Relaxed structures: YAgAl4Ge2

In YAgAl4Ge2, one Ag atom in 4 was replaced by Cu or Pb. All runs used one cell of 32 atoms, in which the atoms and the lattice relaxed.

YAgAl4Ge2 (R-3m), relaxed in PBEsol:
{"group": "R-3m", "cell": {"a": 4.201, "c": 30.697}, "sites": [["Ag", "3b", 0, 0, 0.5], ["Al", "6c", 0, 0, 0.1933], ["Al", "6c", 0, 0, 0.4155], ["Ge", "6c", 0, 0, 0.2788], ["Y", "3a", 0, 0, 0]]}

YAgAl4Ge2 (R-3m), relaxed in HSE06:
{"group": "R-3m", "cell": {"a": 4.216, "c": 30.985}, "sites": [["Ag", "3b", 0, 0, 0.5], ["Al", "6c", 0, 0, 0.1928], ["Al", "6c", 0, 0, 0.4163], ["Ge", "6c", 0, 0, 0.278], ["Y", "3a", 0, 0, 0]]}

Cu substituting for Ag in YAgAl4Ge2 (R-3m), 1 in 4, relaxed in r2SCAN:
{"group": "R-3m", "cell": {"a": 8.376, "c": 30.912}, "sites": [["Ag", "9e", 0, 0.5, 0], ["Al", "6c", 0, 0, 0.0803], ["Al", "6c", 0, 0, 0.3072], ["Al", "18h", 0.0008, 0.5004, 0.0833], ["Al", "18h", 0.0094, 0.5047, 0.6918], ["Cu", "3a", 0, 0, 0], ["Ge", "6c", 0, 0, 0.2223], ["Ge", "18h", 0.0022, 0.5011, 0.7772], ["Y", "3b", 0, 0, 0.5], ["Y", "9d", 0, 0.5, 0.5]]}

Cu substituting for Ag in YAgAl4Ge2 (R-3m), 1 in 4, relaxed in PBEsol:
{"group": "R-3m", "cell": {"a": 8.358, "c": 30.599}, "sites": [["Ag", "9d", 0, 0.5, 0.5], ["Al", "6c", 0, 0, 0.1932], ["Al", "6c", 0, 0, 0.4187], ["Al", "18h", 0.0009, 0.5005, 0.5843], ["Al", "18h", 0.0096, 0.5048, 0.1922], ["Cu", "3b", 0, 0, 0.5], ["Ge", "6c", 0, 0, 0.2788], ["Ge", "18h", 0.0022, 0.5011, 0.2783], ["Y", "3a", 0, 0, 0], ["Y", "9e", 0, 0.5, 0]]}

Cu substituting for Ag in YAgAl4Ge2 (R-3m), 1 in 4, relaxed in HSE06:
{"group": "R-3m", "cell": {"a": 8.391, "c": 30.881}, "sites": [["Ag", "9e", 0, 0.5, 0], ["Al", "6c", 0, 0, 0.0807], ["Al", "6c", 0, 0, 0.3072], ["Al", "18h", 0.0007, 0.5004, 0.0836], ["Al", "18h", 0.009, 0.5045, 0.6918], ["Cu", "3a", 0, 0, 0], ["Ge", "6c", 0, 0, 0.222], ["Ge", "18h", 0.0021, 0.5011, 0.7775], ["Y", "3b", 0, 0, 0.5], ["Y", "9d", 0, 0.5, 0.5]]}

Pb substituting for Ag in YAgAl4Ge2 (R-3m), 1 in 4, relaxed in r2SCAN:
{"group": "R-3m", "cell": {"a": 8.578, "c": 30.692}, "sites": [["Ag", "9d", 0, 0.5, 0.5], ["Al", "6c", 0, 0, 0.1942], ["Al", "6c", 0, 0, 0.4069], ["Al", "18h", 0.0027, 0.5014, 0.4146], ["Al", "18h", 0.0251, 0.5126, 0.8056], ["Ge", "6c", 0, 0, 0.2783], ["Ge", "18h", 0.0018, 0.5009, 0.7225], ["Pb", "3b", 0, 0, 0.5], ["Y", "3a", 0, 0, 0], ["Y", "9e", 0, 0.5, 0]]}

Pb substituting for Ag in YAgAl4Ge2 (R-3m), 1 in 4, relaxed in PBEsol:
{"group": "R-3m", "cell": {"a": 8.579, "c": 30.27}, "sites": [["Ag", "9d", 0, 0.5, 0.5], ["Al", "6c", 0, 0, 0.1944], ["Al", "6c", 0, 0, 0.4057], ["Al", "18h", 0.0025, 0.5012, 0.4132], ["Al", "18h", 0.0252, 0.5126, 0.8054], ["Ge", "6c", 0, 0, 0.2796], ["Ge", "18h", 0.0019, 0.5009, 0.7211], ["Pb", "3b", 0, 0, 0.5], ["Y", "3a", 0, 0, 0], ["Y", "9e", 0, 0.5, 0]]}

Pb substituting for Ag in YAgAl4Ge2 (R-3m), 1 in 4, relaxed in HSE06:
{"group": "R-3m", "cell": {"a": 8.6, "c": 30.588}, "sites": [["Ag", "9e", 0, 0.5, 0], ["Al", "6c", 0, 0, 0.0932], ["Al", "6c", 0, 0, 0.3058], ["Al", "18h", 0.0025, 0.5012, 0.9141], ["Al", "18h", 0.025, 0.5125, 0.3058], ["Ge", "6c", 0, 0, 0.2214], ["Ge", "18h", 0.0015, 0.5008, 0.2222], ["Pb", "3a", 0, 0, 0], ["Y", "3b", 0, 0, 0.5], ["Y", "9d", 0, 0.5, 0.5]]}
